Relaxed structures from a DFT study of the asymmetric 26.5° grain boundary (7 -12 4)/(-13 -6 2) (Σ19) in bcc Mo

They can include metastable forms and reference structures, such as a clean host or a free molecule. Learned potentials proposed many of the starting structures, and made any amorphous part.

A form of the boundary (Mo272), relaxed in r2SCAN:
272
Lattice="9.9636 0 -0.001 0.9964 14.4043 -0.0034 -2.9748 7.0105 29.9147" pbc="T T T"
Mo 0 0 0
Mo 2.993 12.539 0.111
Mo 4.985 10.673 0.225
Mo 6.978 8.817 0.336
Mo 8.968 6.959 0.441
Mo 0.995 5.103 0.546
Mo 2.987 3.245 0.651
Mo 4.978 1.38 0.759
Mo 7.968 13.922 0.869
Mo 9.964 12.055 0.98
Mo 1.994 10.197 1.093
Mo 3.989 8.336 1.202
Mo 5.979 6.481 1.316
Mo 7.972 4.621 1.422
Mo 9.961 2.761 1.525
Mo 1.991 0.901 1.632
Mo 4.978 13.436 1.742
Mo 6.978 11.572 1.856
Mo 8.966 9.708 1.97
Mo 0.998 7.853 2.077
Mo 2.986 5.996 2.182
Mo 4.977 4.138 2.283
Mo 6.967 2.284 2.386
Mo 9.955 14.826 2.491
Mo 1.984 12.965 2.601
Mo 3.99 11.093 2.724
Mo 5.987 9.225 2.852
Mo 7.982 7.363 2.965
Mo 9.965 5.51 3.072
Mo 1.99 3.652 3.169
Mo 3.977 1.799 3.263
Mo 6.968 14.333 3.366
Mo 8.954 12.474 3.479
Mo 0.998 10.607 3.587
Mo 2.992 8.754 3.709
Mo 4.995 6.88 3.819
Mo 6.977 5.027 3.938
Mo 8.961 3.169 4.036
Mo 0.985 1.316 4.141
Mo 3.974 13.86 4.234
Mo 5.972 11.988 4.363
Mo 7.97 10.115 4.474
Mo 9.97 8.261 4.593
Mo 1.989 6.41 4.679
Mo 3.976 4.553 4.789
Mo 5.958 2.701 4.88
Mo 8.948 15.245 4.967
Mo 0.966 13.399 5.077
Mo 2.985 11.538 5.174
Mo 4.99 9.661 5.342
Mo 7.009 7.751 5.48
Mo 8.981 5.898 5.604
Mo 1.014 4.039 5.673
Mo 2.982 2.198 5.809
Mo 5.977 14.731 5.826
Mo 9.97 11.021 6.035
Mo 7.962 12.882 6.002
Mo 1.989 9.176 6.219
Mo 4.04 7.312 6.263
Mo 5.974 5.404 6.46
Mo 7.957 3.586 6.562
Mo -0.032 1.729 6.657
Mo 2.949 14.321 6.756
Mo 4.971 12.449 6.878
Mo 6.94 10.559 6.995
Mo 8.972 8.688 7.141
Mo 0.966 6.853 7.208
Mo 2.981 5.032 7.303
Mo 4.822 3.159 7.406
Mo 7.942 15.712 7.417
Mo 1.975 12.049 7.599
Mo 9.79 13.934 7.601
Mo 3.846 10.282 7.799
Mo 6.23 8.161 7.946
Mo 0.313 4.372 8.172
Mo 7.969 5.96 8.203
Mo 5.403 15.113 8.336
Mo 2.062 2.129 8.488
Mo 9.42 11.536 8.498
Mo 3.534 7.972 8.666
Mo 7.021 12.94 8.681
Mo 1.003 9.338 8.864
Mo 4.994 5.752 9.051
Mo 8.951 2.361 9.153
Mo 3.942 13.308 9.307
Mo 6.172 3.343 9.546
Mo 7.894 9.953 9.536
Mo 1.864 6.53 9.682
Mo 1.205 14.346 9.652
Mo 5.189 10.94 9.816
Mo 8.982 7.575 9.915
Mo 3.003 4.174 10.037
Mo 8.003 15.232 10.139
Mo 2.008 11.803 10.278
Mo 5.92 8.432 10.494
Mo -0.118 5.114 10.564
Mo 4.992 16.2 10.602
Mo 8.991 12.803 10.714
Mo 2.974 9.367 10.837
Mo 6.948 6.017 10.916
Mo 0.982 2.667 10.99
Mo 5.99 13.701 11.106
Mo 0.002 10.284 11.265
Mo 3.965 6.866 11.424
Mo 7.957 3.532 11.463
Mo 3.007 14.582 11.533
Mo 6.981 11.216 11.706
Mo 0.973 7.821 11.842
Mo 4.996 4.434 11.906
Mo 0.034 15.458 11.99
Mo 4.008 12.062 12.116
Mo 7.966 8.689 12.292
Mo 1.984 5.308 12.408
Mo 6.992 16.366 12.436
Mo 1.022 12.982 12.535
Mo 4.979 9.589 12.694
Mo -1.014 6.227 12.812
Mo 3.993 17.263 12.875
Mo 7.991 13.885 12.974
Mo 2.004 10.487 13.113
Mo 0 3.731 13.33
Mo 5.975 7.098 13.263
Mo 4.997 14.771 13.394
Mo 8.98 11.396 13.531
Mo 2.99 8.011 13.678
Mo 6.975 4.644 13.765
Mo 2.008 15.675 13.831
Mo 5.989 12.297 13.953
Mo -0.001 8.91 14.104
Mo 3.984 5.523 14.224
Mo 8.978 16.564 14.282
Mo 3.004 13.191 14.38
Mo 6.975 9.808 14.536
Mo 0.993 6.426 14.662
Mo 5.988 17.463 14.726
Mo 0.019 14.087 14.816
Mo 3.991 10.704 14.958
Mo 7.963 7.321 15.1
Mo 1.994 3.945 15.19
Mo 6.989 14.982 15.254
Mo 1.007 11.6 15.38
Mo 4.978 8.217 15.536
Mo -0.996 4.843 15.634
Mo 3.998 15.885 15.692
Mo 7.983 12.498 15.812
Mo 1.994 9.111 15.963
Mo 5.975 5.733 16.085
Mo 4.992 13.397 16.238
Mo 1.008 16.764 16.151
Mo -0.997 10.012 16.385
Mo 2.985 6.637 16.522
Mo 7.982 17.677 16.586
Mo 2.007 14.31 16.653
Mo 5.978 10.921 16.803
Mo -0.009 7.523 16.942
Mo 3.989 4.145 17.042
Mo 8.996 15.181 17.104
Mo 3.003 11.819 17.222
Mo 6.96 8.426 17.381
Mo 0.99 5.042 17.48
Mo 5.998 16.1 17.508
Mo 0.016 12.719 17.625
Mo 3.974 9.346 17.8
Mo 7.948 5.95 17.926
Mo 2.986 16.974 18.01
Mo 7.01 13.586 18.074
Mo 1.001 10.192 18.21
Mo 4.976 6.826 18.383
Mo 4.017 14.542 18.492
Mo 0.025 17.876 18.453
Mo 7.98 11.123 18.651
Mo 1.992 7.707 18.81
Mo 7 18.741 18.926
Mo 1.034 15.391 19
Mo 5.008 12.041 19.079
Mo -1.009 8.605 19.202
Mo 2.99 5.208 19.314
Mo 2.063 12.976 19.422
Mo 8.1 16.294 19.352
Mo 5.974 9.605 19.638
Mo -0.021 6.176 19.777
Mo 4.979 17.234 19.879
Mo -1 13.833 20.001
Mo 2.794 10.468 20.1
Mo 6.118 14.878 20.234
Mo 6.778 7.062 20.264
Mo 0.088 11.455 20.38
Mo 1.81 18.065 20.37
Mo 4.041 8.1 20.609
Mo -0.968 19.047 20.764
Mo 2.988 15.656 20.865
Mo 6.979 12.07 21.053
Mo 0.961 8.468 21.235
Mo 4.449 13.436 21.25
Mo -1.437 9.872 21.419
Mo 5.92 19.279 21.428
Mo 2.58 6.295 21.58
Mo 0.013 15.448 21.713
Mo 7.669 17.036 21.744
Mo 1.753 13.247 21.97
Mo 4.136 11.126 22.117
Mo -1.808 7.474 22.315
Mo 6.007 9.359 22.317
Mo 0.04 5.696 22.499
Mo 3.16 18.249 22.51
Mo 5.002 16.376 22.613
Mo 7.016 14.555 22.708
Mo -0.99 12.72 22.775
Mo 1.042 10.849 22.922
Mo 3.012 8.958 23.038
Mo 5.034 7.087 23.16
Mo 8.014 19.679 23.259
Mo 0.025 17.822 23.354
Mo 2.009 16.004 23.456
Mo 5.994 12.232 23.697
Mo 3.942 14.096 23.653
Mo 0.021 8.526 23.914
Mo -1.987 10.387 23.881
Mo 2.005 6.677 24.09
Mo 5 19.21 24.107
Mo 6.968 17.369 24.243
Mo -0.998 15.509 24.312
Mo 0.973 13.657 24.436
Mo 2.993 11.747 24.574
Mo 4.998 9.87 24.742
Mo 7.017 8.008 24.839
Mo -0.965 6.163 24.949
Mo 2.025 18.707 25.036
Mo 4.006 16.855 25.127
Mo 5.993 14.997 25.237
Mo -1.988 13.147 25.323
Mo 0.012 11.293 25.442
Mo 2.01 9.42 25.553
Mo 4.008 7.548 25.682
Mo 6.997 20.092 25.775
Mo -0.979 18.239 25.88
Mo 1.005 16.381 25.978
Mo 2.988 14.528 26.097
Mo 4.99 12.654 26.207
Mo 6.984 10.801 26.329
Mo -0.972 8.934 26.437
Mo 1.014 7.075 26.55
Mo 5.992 17.756 26.747
Mo 4.005 19.609 26.653
Mo -1.983 15.898 26.844
Mo 0 14.045 26.951
Mo 1.995 12.183 27.064
Mo 3.993 10.315 27.192
Mo 5.998 8.442 27.315
Mo -1.973 6.582 27.425
Mo 1.016 19.124 27.53
Mo 3.005 17.27 27.633
Mo 4.996 15.411 27.734
Mo 6.984 13.555 27.839
Mo -0.984 11.7 27.946
Mo 1.004 9.836 28.06
Mo 3.004 7.972 28.174
Mo 5.991 20.507 28.284
Mo -1.978 18.647 28.391
Mo 0.01 16.787 28.494
Mo 2.003 14.927 28.6
Mo 3.993 13.072 28.714
Mo 5.988 11.211 28.823
Mo -1.982 9.353 28.936
Mo 0.014 7.486 29.047
Mo 3.004 20.028 29.157
Mo 4.995 18.163 29.265
Mo 6.987 16.305 29.37
Mo -0.986 14.449 29.475
Mo 1.005 12.591 29.581
Mo 2.997 10.735 29.691
Mo 4.989 8.869 29.805

A form of the boundary (Mo276), relaxed in r2SCAN:
276
Lattice="9.9636 0 0.005 0.9964 14.4043 -0.0078 1.9515 1.8033 30.3713" pbc="T T T"
Mo 0 0 0
Mo 2.992 12.537 0.12
Mo 4.985 10.674 0.234
Mo 6.979 8.816 0.343
Mo 8.967 6.961 0.437
Mo 0.994 5.104 0.537
Mo 2.983 3.245 0.642
Mo 4.979 1.38 0.751
Mo 7.97 13.922 0.872
Mo 9.969 12.055 0.989
Mo 1.995 10.194 1.103
Mo 3.989 8.336 1.206
Mo 5.978 6.48 1.309
Mo 7.971 4.625 1.411
Mo 9.958 2.759 1.514
Mo 1.992 0.897 1.63
Mo 4.979 13.433 1.748
Mo 6.978 11.572 1.865
Mo 8.969 9.708 1.979
Mo 0.996 7.853 2.078
Mo 2.986 6.001 2.172
Mo 4.973 4.144 2.267
Mo 6.967 2.287 2.375
Mo 8.966 0.417 2.495
Mo 1.993 12.952 2.623
Mo 3.99 11.086 2.743
Mo 5.983 9.225 2.86
Mo 7.976 7.369 2.966
Mo 1.988 3.654 3.148
Mo 9.958 5.518 3.056
Mo 3.975 1.795 3.253
Mo 6.973 14.333 3.361
Mo 8.963 12.475 3.486
Mo 1.002 10.602 3.605
Mo 2.99 8.745 3.723
Mo 4.982 6.892 3.823
Mo 6.969 5.038 3.921
Mo 8.961 3.178 4.017
Mo 0.989 1.312 4.135
Mo 3.981 13.846 4.241
Mo 5.976 11.987 4.371
Mo 7.967 10.124 4.477
Mo 9.962 8.261 4.612
Mo 1.979 6.421 4.685
Mo 3.969 4.561 4.752
Mo 5.953 2.711 4.852
Mo 7.961 0.852 4.953
Mo 10.955 13.389 5.105
Mo 3.008 11.494 5.241
Mo 4.98 9.639 5.359
Mo 6.992 7.754 5.486
Mo 1.004 4.041 5.627
Mo 8.981 5.921 5.605
Mo 2.979 2.191 5.775
Mo 5.978 14.742 5.816
Mo 9.997 11.033 6.049
Mo 7.962 12.9 5.988
Mo 1.988 9.14 6.246
Mo 3.98 7.293 6.325
Mo 5.958 5.432 6.425
Mo 7.935 3.628 6.529
Mo 9.947 1.751 6.649
Mo 2.954 14.298 6.769
Mo 4.978 12.44 6.911
Mo 6.938 10.569 6.978
Mo 8.974 8.717 7.123
Mo 2.965 4.982 7.218
Mo 0.933 6.843 7.277
Mo 6.966 1.344 7.382
Mo 4.827 3.224 7.357
Mo 9.83 13.97 7.579
Mo 2.146 11.956 7.681
Mo 6.121 8.148 7.927
Mo 3.932 9.91 7.886
Mo 10.272 4.42 8.111
Mo 8.017 5.978 8.197
Mo 4.426 0.863 8.292
Mo 2.029 2.279 8.454
Mo 9.402 11.655 8.454
Mo 6.967 13.062 8.644
Mo 10.958 9.542 8.813
Mo 4.999 5.961 8.946
Mo 2.838 7.59 8.895
Mo 8.908 2.56 9.093
Mo 3.901 13.665 9.319
Mo 6.177 3.595 9.454
Mo 7.774 10.174 9.469
Mo 11.155 14.647 9.606
Mo 5.029 11.292 9.719
Mo 8.979 7.859 9.85
Mo 2.944 4.57 9.918
Mo 6.963 1.09 10.084
Mo 1.927 12.139 10.257
Mo 9.927 5.49 10.405
Mo 5.779 8.767 10.359
Mo 3.973 2.115 10.505
Mo 8.941 13.067 10.628
Mo 6.945 6.346 10.782
Mo 2.959 9.74 10.753
Mo 0.978 3.007 10.89
Mo 5.963 13.988 11.06
Mo 9.933 10.574 11.198
Mo 7.976 3.864 11.335
Mo 3.96 7.195 11.325
Mo 2.982 14.919 11.494
Mo 10.97 8.128 11.648
Mo 6.933 11.52 11.629
Mo 4.994 4.734 11.784
Mo 8.973 1.352 11.918
Mo 3.968 12.399 12.079
Mo 1.984 5.67 12.213
Mo 7.939 8.998 12.184
Mo 5.974 2.267 12.338
Mo 10.945 13.292 12.479
Mo 4.95 9.926 12.605
Mo 8.955 6.55 12.663
Mo 2.984 3.182 12.768
Mo 7.962 14.184 12.913
Mo 1.974 10.803 13.047
Mo 5.961 7.423 13.131
Mo 9.958 4.056 13.195
Mo 4.973 15.099 13.328
Mo 8.95 11.709 13.459
Mo 6.971 4.958 13.622
Mo 2.969 8.343 13.571
Mo 0.987 1.588 13.753
Mo 5.96 12.612 13.9
Mo 9.953 9.221 13.991
Mo 3.981 5.844 14.09
Mo 7.965 2.478 14.178
Mo 2.973 13.509 14.323
Mo 6.961 10.129 14.438
Mo 10.951 6.751 14.508
Mo 4.977 3.373 14.619
Mo 9.949 14.393 14.759
Mo 3.968 11.025 14.887
Mo 1.984 4.276 15.048
Mo 7.959 7.64 14.966
Mo 6.962 15.297 15.178
Mo 10.943 11.914 15.323
Mo 4.967 8.55 15.406
Mo 8.958 5.165 15.484
Mo 2.977 1.797 15.613
Mo 7.95 12.817 15.752
Mo 5.966 6.061 15.933
Mo 1.976 9.439 15.864
Mo 9.954 2.681 16.049
Mo 4.962 13.712 16.193
Mo 8.945 10.346 16.281
Mo 2.973 6.969 16.38
Mo 6.967 3.578 16.471
Mo 11.94 14.602 16.619
Mo 5.955 11.232 16.749
Mo 9.957 7.847 16.8
Mo 3.976 4.481 16.913
Mo 7.953 1.091 17.043
Mo 6.965 8.767 17.241
Mo 2.969 12.134 17.177
Mo 10.953 5.387 17.324
Mo 4.964 2.006 17.458
Mo 9.943 13.008 17.604
Mo 3.971 9.64 17.708
Mo 7.977 6.264 17.766
Mo 1.981 2.898 17.892
Mo 6.953 13.923 18.034
Mo 4.987 7.192 18.188
Mo 10.943 10.52 18.158
Mo 8.959 3.791 18.292
Mo 3.953 14.838 18.453
Mo 7.933 11.456 18.587
Mo 5.993 4.67 18.743
Mo 1.956 8.062 18.724
Mo 9.945 1.271 18.878
Mo 8.966 8.995 19.046
Mo 4.951 12.326 19.037
Mo 2.994 5.616 19.173
Mo 6.964 2.202 19.311
Mo 11.948 13.183 19.482
Mo 9.967 6.45 19.618
Mo 5.982 9.844 19.59
Mo 3.986 3.123 19.744
Mo 8.954 14.075 19.866
Mo 7.147 7.423 20.013
Mo 3 10.7 19.967
Mo 11 4.051 20.115
Mo 5.964 15.1 20.287
Mo 3.947 8.331 20.522
Mo 9.983 11.62 20.453
Mo 7.898 4.898 20.652
Mo 1.772 1.543 20.765
Mo 5.153 6.016 20.902
Mo 6.749 12.595 20.918
Mo 9.025 2.525 21.052
Mo 4.018 13.63 21.279
Mo 7.928 10.229 21.425
Mo 10.089 8.6 21.476
Mo 1.969 6.648 21.558
Mo 5.959 3.129 21.728
Mo 3.525 4.535 21.918
Mo 10.897 13.911 21.918
Mo 8.501 15.327 22.08
Mo 4.91 10.212 22.175
Mo 2.655 11.77 22.261
Mo 6.806 8.042 22.445
Mo 8.995 6.28 22.486
Mo 10.781 4.234 22.69
Mo 3.096 2.22 22.792
Mo 8.099 12.966 23.015
Mo 5.961 14.846 22.989
Mo 11.994 9.347 23.095
Mo 3.953 7.473 23.249
Mo 9.961 11.208 23.154
Mo 5.988 5.621 23.393
Mo 7.948 3.75 23.461
Mo 9.973 1.892 23.603
Mo 2.98 14.439 23.722
Mo 4.992 12.562 23.842
Mo 6.969 10.758 23.946
Mo 8.947 8.897 24.047
Mo 10.939 7.05 24.125
Mo 2.929 5.158 24.322
Mo 4.965 3.29 24.383
Mo 7.945 15.852 24.547
Mo 9.947 13.999 24.596
Mo 11.923 12.149 24.744
Mo 3.946 10.269 24.766
Mo 5.935 8.436 24.886
Mo 7.947 6.551 25.012
Mo 9.919 4.696 25.13
Mo 1.972 2.801 25.267
Mo 4.966 15.338 25.418
Mo 6.973 13.479 25.519
Mo 8.958 11.629 25.619
Mo 10.948 9.769 25.687
Mo 2.965 7.929 25.759
Mo 4.96 6.066 25.895
Mo 6.95 4.203 26.001
Mo 8.946 2.344 26.13
Mo 11.938 14.878 26.236
Mo 3.966 13.012 26.355
Mo 7.944 9.299 26.549
Mo 5.957 11.152 26.45
Mo 9.937 7.445 26.648
Mo 11.924 5.588 26.766
Mo 3.964 3.715 26.885
Mo 5.954 1.857 27.011
Mo 8.952 14.395 27.118
Mo 10.938 12.536 27.223
Mo 2.969 10.672 27.316
Mo 4.95 8.821 27.406
Mo 6.944 6.965 27.511
Mo 8.936 5.104 27.629
Mo 10.933 3.238 27.748
Mo 3.961 15.773 27.877
Mo 5.96 13.903 27.996
Mo 7.954 12.046 28.104
Mo 9.941 10.189 28.199
Mo 11.93 8.337 28.293
Mo 3.958 6.482 28.392
Mo 5.948 4.618 28.506
Mo 7.947 2.757 28.624
Mo 10.934 15.293 28.742
Mo 2.969 13.431 28.857
Mo 4.956 11.565 28.961
Mo 6.949 9.71 29.063
Mo 8.938 7.854 29.165
Mo 10.931 5.996 29.268
Mo 2.958 4.135 29.383
Mo 4.957 2.268 29.5
Mo 7.947 14.81 29.62
Mo 9.944 12.945 29.73
Mo 11.933 11.086 29.834
Mo 3.96 9.229 29.935
Mo 5.948 7.374 30.028
Mo 7.942 5.516 30.137
Mo 9.935 3.653 30.251

A form of the boundary (Mo276), relaxed in r2SCAN:
276
Lattice="9.9636 0 0.0037 0.9964 14.4043 0.0159 -0.9999 3.9345 30.3989" pbc="T T T"
Mo 6.974 13.474 0.053
Mo 8.969 11.62 0.16
Mo 0.998 9.756 0.266
Mo 2.988 7.896 0.38
Mo 4.981 6.031 0.487
Mo 6.973 4.165 0.603
Mo 8.969 2.305 0.714
Mo 0.997 0.443 0.827
Mo 3.987 12.992 0.93
Mo 5.978 11.132 1.038
Mo 7.971 9.268 1.145
Mo 9.961 7.409 1.253
Mo 1.989 5.545 1.361
Mo 3.981 3.687 1.475
Mo 5.977 1.823 1.58
Mo 8.969 14.372 1.692
Mo 1.004 12.512 1.804
Mo 2.993 10.654 1.911
Mo 4.983 8.789 2.014
Mo 6.969 6.92 2.13
Mo 8.962 5.061 2.235
Mo 0.988 3.197 2.348
Mo 2.988 1.34 2.465
Mo 5.974 13.887 2.561
Mo 7.975 12.025 2.662
Mo 9.964 10.172 2.77
Mo 1.987 8.314 2.873
Mo 3.975 6.452 2.985
Mo 5.977 4.582 3.106
Mo 7.966 2.723 3.222
Mo 0.005 0.853 3.34
Mo 2.991 13.406 3.468
Mo 4.985 11.541 3.55
Mo 6.974 9.683 3.653
Mo 8.966 7.808 3.755
Mo 0.977 5.959 3.866
Mo 2.984 4.096 3.964
Mo 4.978 2.243 4.085
Mo 7.971 14.773 4.179
Mo 9.979 12.922 4.297
Mo 2.002 11.061 4.419
Mo 3.986 9.204 4.53
Mo 5.97 7.342 4.624
Mo 9.949 3.611 4.842
Mo 7.954 5.459 4.763
Mo 1.991 1.75 4.966
Mo 6.975 12.436 5.147
Mo 4.981 14.297 5.062
Mo 8.96 10.576 5.246
Mo 0.987 8.726 5.357
Mo 2.955 6.891 5.456
Mo 4.965 5.023 5.565
Mo 6.961 3.153 5.744
Mo 8.989 1.282 5.802
Mo 4.015 11.936 6.061
Mo 1.985 13.823 6.061
Mo 7.983 8.203 6.229
Mo 6.001 10.089 6.197
Mo 1.975 4.496 6.408
Mo 9.937 6.333 6.402
Mo 3.982 2.652 6.598
Mo 7.072 15.201 6.633
Mo 8.975 13.306 6.76
Mo 1.039 11.476 6.889
Mo 4.967 7.814 7.147
Mo 2.994 9.61 7.061
Mo 6.957 5.92 7.29
Mo 8.857 3.969 7.43
Mo 0.981 2.241 7.487
Mo 4.003 14.767 7.556
Mo 6.015 12.921 7.677
Mo 9.95 9.187 7.806
Mo 7.907 11.065 7.781
Mo 3.905 5.585 7.983
Mo 1.792 7.397 7.991
Mo 5.637 3.828 8.282
Mo 9.732 15.324 8.487
Mo 3.386 12.309 8.556
Mo 7.414 8.613 8.745
Mo 1.502 4.946 8.904
Mo 5.077 10.026 8.871
Mo 5.816 1.477 9.043
Mo 9.008 6.367 9.074
Mo 0.791 12.836 9.068
Mo 2.987 2.684 9.307
Mo 7.929 13.564 9.476
Mo 1.983 10.2 9.552
Mo 5.934 6.79 9.708
Mo -0.084 3.37 9.891
Mo 4.949 14.447 10.033
Mo 3.182 7.776 10.053
Mo 9.023 11.081 10.081
Mo 7.131 4.395 10.207
Mo 2.027 15.357 10.282
Mo 10.007 8.639 10.54
Mo 5.958 12.011 10.455
Mo 4.014 5.231 10.676
Mo 7.952 1.873 10.829
Mo 2.928 12.93 10.994
Mo 1.018 6.226 11.096
Mo 6.949 9.588 11.055
Mo 4.991 2.8 11.209
Mo 3.963 10.478 11.405
Mo 9.931 13.842 11.351
Mo 7.975 7.115 11.512
Mo 2.002 3.69 11.647
Mo 6.965 14.7 11.828
Mo 0.981 11.347 11.887
Mo 4.986 7.997 11.955
Mo 8.983 4.633 12.076
Mo 3.971 15.635 12.205
Mo 7.972 12.247 12.348
Mo 2.014 8.878 12.401
Mo 6.005 5.489 12.517
Mo 0.01 2.102 12.645
Mo 4.981 13.132 12.806
Mo 3.009 6.399 12.933
Mo 8.972 9.763 12.887
Mo 6.984 3.011 13.068
Mo 1.983 14.039 13.205
Mo 5.97 10.673 13.31
Mo 0.018 7.306 13.376
Mo 3.998 3.907 13.489
Mo 8.967 14.928 13.642
Mo 2.984 11.55 13.749
Mo 6.983 8.184 13.824
Mo 1.006 4.813 13.907
Mo 5.978 15.837 14.056
Mo 9.957 12.453 14.184
Mo 3.99 9.087 14.259
Mo 7.981 5.716 14.356
Mo 1.997 2.33 14.481
Mo 6.968 13.347 14.634
Mo 0.999 9.978 14.706
Mo 4.994 6.609 14.781
Mo 8.982 3.227 14.91
Mo 3.979 14.249 15.05
Mo 2.003 7.501 15.229
Mo 7.969 10.871 15.166
Mo 5.992 4.122 15.344
Mo 0.989 15.145 15.485
Mo 4.977 11.763 15.614
Mo 8.973 8.393 15.689
Mo 3.004 5.024 15.761
Mo 7.975 16.042 15.914
Mo 1.99 12.656 16.039
Mo 5.981 9.284 16.136
Mo 0.014 5.919 16.211
Mo 3.993 2.534 16.338
Mo 8.965 13.558 16.488
Mo 6.988 6.821 16.646
Mo 2.989 10.188 16.571
Mo 1.004 3.444 16.753
Mo 5.973 14.465 16.906
Mo 9.953 11.066 17.019
Mo 4.001 7.699 17.085
Mo 7.988 4.332 17.19
Mo 2.987 15.36 17.327
Mo 0.999 8.608 17.508
Mo 6.962 11.972 17.461
Mo 4.99 5.239 17.589
Mo 9.961 16.269 17.75
Mo 3.966 12.883 17.878
Mo 1.999 6.124 18.047
Mo 7.957 9.493 17.994
Mo 6 2.736 18.19
Mo 0.988 13.738 18.319
Mo 4.986 10.375 18.44
Mo 8.99 7.024 18.508
Mo 3.006 3.672 18.567
Mo 7.969 14.682 18.747
Mo 1.996 11.257 18.883
Mo 0.04 4.53 19.044
Mo 6.009 7.894 18.99
Mo 4.98 15.571 19.186
Mo 3.022 8.783 19.34
Mo 8.954 12.145 19.299
Mo 7.043 5.442 19.401
Mo 2.019 16.499 19.566
Mo 5.958 13.141 19.719
Mo 4.014 6.361 19.94
Mo -0.035 9.732 19.855
Mo 7.944 3.015 20.113
Mo 2.841 13.977 20.188
Mo 0.948 7.291 20.314
Mo 6.789 10.595 20.342
Mo 5.023 3.924 20.362
Mo 10.055 15.001 20.504
Mo 4.037 11.581 20.687
Mo 7.988 8.171 20.843
Mo 2.042 4.807 20.919
Mo 6.984 15.687 21.088
Mo 9.18 5.536 21.327
Mo 0.963 12.005 21.321
Mo 4.155 16.895 21.352
Mo 4.894 8.346 21.524
Mo 8.469 13.426 21.491
Mo 2.557 9.758 21.65
Mo 6.586 6.062 21.839
Mo 0.239 3.048 21.908
Mo 4.334 14.543 22.113
Mo 8.179 10.974 22.404
Mo 6.066 12.787 22.412
Mo 2.064 7.307 22.614
Mo 0.021 9.184 22.589
Mo 3.956 5.451 22.718
Mo 5.968 3.604 22.839
Mo 8.991 16.13 22.908
Mo 1.114 14.402 22.965
Mo 3.014 12.451 23.105
Mo 5.005 10.558 23.248
Mo 6.978 8.761 23.334
Mo 8.932 6.896 23.506
Mo 0.996 5.066 23.635
Mo 2.9 3.17 23.762
Mo 5.989 15.72 23.797
Mo 0.034 12.039 23.993
Mo 7.996 13.875 23.987
Mo 3.971 8.282 24.198
Mo 1.988 10.169 24.166
Mo 7.986 4.549 24.334
Mo 5.956 6.435 24.334
Mo 0.982 17.089 24.593
Mo 3.01 15.218 24.651
Mo 5.006 13.349 24.83
Mo 7.016 11.48 24.939
Mo 8.984 9.645 25.038
Mo 1.012 7.795 25.149
Mo 2.996 5.935 25.248
Mo 4.99 4.075 25.333
Mo 7.981 16.621 25.429
Mo 2.017 12.913 25.632
Mo 0.023 14.76 25.553
Mo 4.001 11.029 25.771
Mo 5.986 9.168 25.865
Mo 7.969 7.311 25.976
Mo -0.008 5.45 26.098
Mo 2 3.599 26.216
Mo 4.993 16.128 26.31
Mo 6.988 14.276 26.431
Mo 8.995 12.412 26.529
Mo 1.005 10.563 26.64
Mo 2.997 8.689 26.742
Mo 4.986 6.831 26.845
Mo 6.98 4.965 26.927
Mo 9.967 17.519 27.055
Mo 2.005 15.648 27.173
Mo 3.994 13.79 27.288
Mo 5.996 11.92 27.41
Mo 7.984 10.058 27.522
Mo 0.007 8.2 27.625
Mo 1.996 6.346 27.733
Mo 3.997 4.485 27.834
Mo 6.983 17.032 27.93
Mo 8.983 15.174 28.047
Mo 1.009 13.31 28.16
Mo 3.002 11.452 28.265
Mo 4.988 9.582 28.381
Mo 6.978 7.718 28.484
Mo 8.968 5.859 28.591
Mo 1.003 3.999 28.703
Mo 3.994 16.549 28.815
Mo 5.99 14.685 28.92
Mo 7.982 12.827 29.034
Mo 0.01 10.962 29.142
Mo 2.001 9.103 29.25
Mo 3.993 7.239 29.357
Mo 5.984 5.379 29.465
Mo 8.974 17.929 29.568
Mo 1.002 16.067 29.681
Mo 2.998 14.207 29.792
Mo 4.99 12.341 29.908
Mo 6.983 10.476 30.015
Mo 8.974 8.615 30.129
Mo 1.003 6.751 30.235
Mo 2.997 4.897 30.342
